Relaxed surfaces of MgNi2B2O6 (Pnnm)

Miller indices refer to the conventional cell with roughly a = 5.4 Å, b = 4.5 Å, c = 8.3 Å. A slab's termination, or an adsorbate's site, needn't be the most stable one. Unless it was free, the lattice is the bulk crystal's, which may come from another functional.

A (101) slab (12 B, 6 Mg, 12 Ni and 36 O atoms), relaxed in r2SCAN+U:
66
Lattice="4.5046 0 0 0 9.8921 0 0 0 26.4456" pbc="T T F"
O 3.339 1.029 7.248
O 3.417 5.975 7.248
O 0.723 2.534 7.274
O 1.528 7.48 7.274
B 0.125 1.322 7.535
Ni 4.405 4.301 7.487
B 2.126 6.268 7.535
Ni 2.351 9.247 7.487
O 0.916 0.452 8.331
O 1.335 5.398 8.331
Mg 2.207 2.065 8.609
Mg 0.044 7.012 8.609
O 3.528 3.624 9.075
O 3.228 8.57 9.076
B 4.275 2.754 9.882
B 2.482 7.7 9.882
Ni 2.207 4.777 10.138
Ni 0.044 9.723 10.139
O 3.58 1.61 10.227
O 1.099 2.955 10.155
O 3.177 6.556 10.227
O 1.153 7.901 10.155
O 1.355 0.384 11.675
O 0.897 5.33 11.675
Ni 2.246 2.203 11.786
O 3.366 4.007 11.791
Ni 0.006 7.149 11.786
O 3.391 8.953 11.791
B 0.19 4.196 12.078
B 2.062 9.143 12.078
O 0.903 3.374 12.945
O 1.349 8.32 12.946
Mg 0 0 13.223
Mg 2.252 4.946 13.223
O 3.155 1.572 13.5
O 3.601 6.518 13.5
B 2.443 0.75 14.368
B 4.314 5.695 14.368
O 1.113 0.939 14.655
Ni 4.498 2.743 14.66
O 1.139 5.885 14.654
Ni 2.259 7.689 14.66
O 3.607 4.562 14.77
O 3.15 9.508 14.771
O 1.327 3.336 16.219
O 0.924 8.282 16.219
Ni 4.46 0.169 16.307
O 3.352 1.991 16.291
Ni 2.297 5.115 16.307
O 3.405 6.937 16.291
B 2.022 2.192 16.564
B 0.229 7.139 16.564
O 1.276 1.322 17.37
O 0.976 6.268 17.37
Mg 4.46 2.881 17.836
Mg 2.297 7.827 17.836
O 3.169 4.494 18.114
O 3.587 9.44 18.114
B 2.377 3.624 18.911
B 4.379 8.57 18.911
Ni 2.153 0.645 18.959
Ni 0.099 5.591 18.958
O 2.976 2.412 19.172
O 1.086 3.917 19.198
O 3.78 7.358 19.172
O 1.165 8.863 19.198
